Relaxed surfaces of CdIn6Sb4Se4 (F-43m)

Miller indices refer to the conventional cell with roughly a = 12.5 Å. A slab's termination, or an adsorbate's site, needn't be the most stable one. Unless it was free, the lattice is the bulk crystal's, which may come from another functional.

A (100) slab (4 Cd, 24 In, 16 Sb and 16 Se atoms), relaxed in r2SCAN+rVV10 with the first 22 atoms held:
60
Lattice="8.9271 0 0 0 17.8541 0 0 0 27.0048" pbc="T T F"
Se 0 2.249 11.912
Se 0 6.678 11.912
Se 0 11.176 11.912
Se 0 15.605 11.912
Sb 4.464 2.269 11.951
Sb 4.464 6.658 11.951
Sb 4.464 11.197 11.951
Sb 4.464 15.585 11.951
In 0 4.464 13.412
In 0 13.391 13.412
Cd 4.464 4.464 13.502
Cd 4.464 13.391 13.502
In 4.464 0 13.593
In 4.464 8.927 13.593
Se 2.249 0 15.093
Se 6.678 0 15.093
Sb 2.269 4.464 15.054
Sb 6.658 4.464 15.054
Se 2.249 8.927 15.093
Se 6.678 8.927 15.093
Sb 2.269 13.391 15.054
Sb 6.658 13.391 15.054
In 0 5.671 7.794
In 0 12.183 7.794
Cd 0 8.927 7.864
Sb 1.424 0 8.558
Sb 7.503 0 8.558
Sb 2.655 8.927 8.593
Sb 6.273 8.927 8.593
Se 2.217 4.506 8.891
Se 6.71 4.506 8.891
Se 2.217 13.348 8.891
Se 6.71 13.348 8.891
In 2.084 2.199 10.294
In 6.843 2.199 10.294
In 2.175 6.731 10.345
In 6.752 6.731 10.345
In 2.175 11.123 10.345
In 6.752 11.123 10.345
In 2.084 15.655 10.294
In 6.843 15.655 10.294
In 2.221 2.102 16.692
In 6.706 2.102 16.692
In 2.221 6.786 16.698
In 6.706 6.786 16.698
In 2.221 11.068 16.698
In 6.706 11.068 16.698
In 2.221 15.752 16.692
In 6.706 15.752 16.692
Se 4.464 2.286 18.082
Se 4.464 6.676 18.087
Se 4.464 11.178 18.087
Se 4.464 15.568 18.082
Sb 0 1.425 18.388
Sb 0 6.27 18.43
Sb 0 11.584 18.43
Sb 0 16.429 18.388
Cd 0 8.927 18.742
In 4.464 0 19.74
In 4.464 8.927 19.798

A (100) slab (2 Cd, 12 In, 8 Sb and 8 Se atoms), relaxed in r2SCAN+rVV10 with the first 11 atoms held:
30
Lattice="8.9271 0 0 0 8.9271 0 0 0 26.9144" pbc="T T F"
Se 2.249 0 11.912
Se 6.678 0 11.912
Sb 2.269 4.464 11.951
Sb 6.658 4.464 11.951
In 4.464 0 13.412
Cd 4.464 4.464 13.502
In 0 4.464 13.593
Se 0 2.249 15.093
Sb 4.464 2.269 15.054
Se 0 6.678 15.093
Sb 4.464 6.658 15.054
In 4.464 0 7.183
Cd 0 0 8.093
Sb 0 2.648 8.579
Sb 0 6.279 8.579
Se 4.464 2.246 8.903
Se 4.464 6.681 8.903
In 2.236 2.146 10.318
In 6.691 2.146 10.318
In 2.236 6.781 10.318
In 6.691 6.781 10.318
In 2.096 2.204 16.694
In 6.831 2.204 16.694
In 2.096 6.723 16.694
In 6.831 6.723 16.694
Se 2.285 4.464 18.071
Se 6.642 4.464 18.071
Sb 1.425 0 18.416
Sb 7.502 0 18.416
In 0 4.464 19.697

A (110) slab (3 Cd, 18 In, 12 Sb and 12 Se atoms), relaxed in r2SCAN+rVV10 with the first 15 atoms held:
45
Lattice="8.9271 0 0 0 12.6248 0 0 0 25.6028" pbc="T T F"
In 2.296 3.156 11.654
In 6.631 3.156 11.654
Se 4.464 4.722 11.7
Sb 0 4.761 11.68
Se 0 11.034 11.735
In 2.168 9.469 11.781
In 6.759 9.469 11.781
Sb 4.464 11.073 11.755
Cd 4.464 0 13.949
Sb 2.269 1.551 13.949
Sb 6.658 1.551 13.949
In 0 6.403 13.949
Se 2.214 7.903 13.949
Se 6.713 7.903 13.949
In 0 12.534 13.949
Sb 0 4.617 6.625
Sb 4.464 11.52 6.804
Se 0 11.083 6.976
Se 4.464 4.655 7.463
In 2.22 10.027 7.735
In 6.707 10.027 7.735
In 2.164 3.378 7.837
In 6.763 3.378 7.837
Cd 0 5.945 9.151
In 4.464 0.008 9.409
Sb 2.059 7.828 9.458
Sb 6.868 7.828 9.458
Se 2.195 1.469 9.562
Se 6.732 1.469 9.562
In 4.464 6.396 9.612
Se 4.464 4.739 15.844
Sb 4.464 10.914 16.075
Se 0 11.047 16.139
In 2.272 3.221 16.223
In 6.655 3.221 16.223
In 2.088 9.39 16.243
In 6.839 9.39 16.243
Sb 0 4.856 16.275
In 4.464 6.664 17.638
In 4.464 0.544 17.688
Se 2.272 1.665 18.248
Se 6.655 1.665 18.248
Cd 0 6.828 18.172
Sb 2.338 8.119 18.722
Sb 6.589 8.119 18.722

A (111) slab (4 Cd, 24 In, 16 Sb and 16 Se atoms), relaxed in r2SCAN+rVV10 with the first 30 atoms held:
60
Lattice="8.9271 0 0 0 15.4621 0 0 0 26.1569" pbc="T T F"
Se 2.249 1.299 10.812
Se 6.678 1.299 10.812
Se 4.464 5.134 10.812
Sb 0 5.154 10.773
Se 2.214 9.03 10.812
Se 6.713 9.03 10.812
Se 0 12.865 10.812
Sb 4.464 12.885 10.773
In 4.464 0.074 11.678
In 2.296 3.829 11.678
In 6.631 3.829 11.678
In 0 7.805 11.678
In 2.168 11.56 11.678
In 6.759 11.56 11.678
Se 0 0 14.485
Sb 4.464 0.044 14.479
Sb 2.269 3.844 14.479
Sb 6.658 3.844 14.479
Se 4.464 7.731 14.485
Sb 0 7.775 14.479
Sb 2.194 11.575 14.479
Sb 6.733 11.575 14.479
In 0 2.503 15.427
Cd 4.464 2.577 15.375
In 2.296 6.479 15.427
In 6.631 6.479 15.427
In 4.464 10.234 15.427
Cd 0 10.308 15.375
In 2.168 14.211 15.427
In 6.759 14.211 15.427
Sb 2.559 7.287 6.717
Sb 6.374 7.284 6.715
Sb 1.91 15.015 6.715
Sb 7.022 15.018 6.717
Se 4.462 3.163 7.329
Cd 0.003 6.48 7.289
Se 8.926 10.894 7.329
Cd 4.467 14.211 7.289
In 2.248 1.9 8.19
In 6.678 1.904 8.188
Sb 0.001 3.77 8.198
In 4.467 5.729 8.159
In 2.215 9.635 8.188
In 6.711 9.631 8.19
Sb 4.465 11.501 8.198
In 0.003 13.46 8.159
Se 0.035 2.618 18.061
Se 2.211 6.377 18.058
Se 6.618 6.475 18.101
Se 4.498 10.349 18.061
Se 6.675 14.108 18.058
Se 2.155 14.206 18.101
In 2.268 1.403 18.226
In 4.375 5.028 18.203
In 6.732 9.135 18.226
In 8.839 12.759 18.203
Sb 4.864 2.312 18.288
Sb 0.4 10.043 18.288
In 7.34 0.902 19.779
In 2.876 8.633 19.779

A (210) slab (4 Cd, 24 In, 16 Sb and 16 Se atoms), relaxed in r2SCAN+rVV10 with the first 21 atoms held:
60
Lattice="12.6248 0 0 -6.3124 14.1149 0 0 0 25.7197" pbc="T T F"
In 3.156 2.783 10.812
Sb 7.864 0.694 11.401
Sb -1.551 7.727 11.448
Se 4.722 7.78 11.431
Se 1.591 0.711 11.453
Cd 0 5.646 12.142
In 3.156 12.623 12.102
In -3.156 12.784 12.183
Sb -1.551 3.565 12.836
Se 1.591 10.581 12.831
Se 4.722 3.512 12.853
Sb 7.864 10.598 12.884
In 3.156 8.509 13.473
In 0.09 1.411 13.554
In 6.222 1.411 13.554
In -3.156 8.429 13.635
Sb 1.551 6.34 14.224
Se 7.903 6.357 14.276
Se -1.591 13.426 14.254
Sb 4.761 13.373 14.271
In 3.156 4.154 14.925
Se -1.914 6.29 7.359
Sb 5.394 7.125 7.366
Sb 7.392 8.928 8.35
Sb 4.533 2.373 8.374
In -4.626 12.125 8.425
In -0.58 4.537 8.572
In 2.303 12.064 8.562
Se 1.538 9.348 8.706
Se 11.065 2.197 8.778
In 5.971 4.741 8.808
In 3.25 7.428 9.243
In 9.288 7.072 9.362
Cd 5.884 0.271 9.491
Sb -1.798 11.998 9.82
Sb 1.719 5.11 10.013
Se 4.759 12.018 10.115
Se 7.936 5.026 10.515
In 9.472 2.867 10.654
In 6.153 9.845 10.725
In -0.035 9.971 10.738
In 9.625 4.428 15.092
Cd 6.677 11.574 15.24
Sb 4.91 9.423 15.455
Se 1.619 2.07 15.669
Se -1.431 9.035 15.667
Sb 7.781 2.154 15.872
In -3.465 13.886 15.954
In 2.68 13.657 16.116
In 6.388 7.209 16.302
In -0.026 6.769 16.503
Se -1.638 4.911 17.2
Sb 4.251 5.458 17.244
In -3.452 9.649 17.175
In 2.826 9.532 17.261
Cd 5.961 3.351 17.558
Se 1.657 11.829 17.556
Sb -4.624 12.128 17.696
Se 7.871 7.804 18.32
Sb 2.109 7.076 18.533
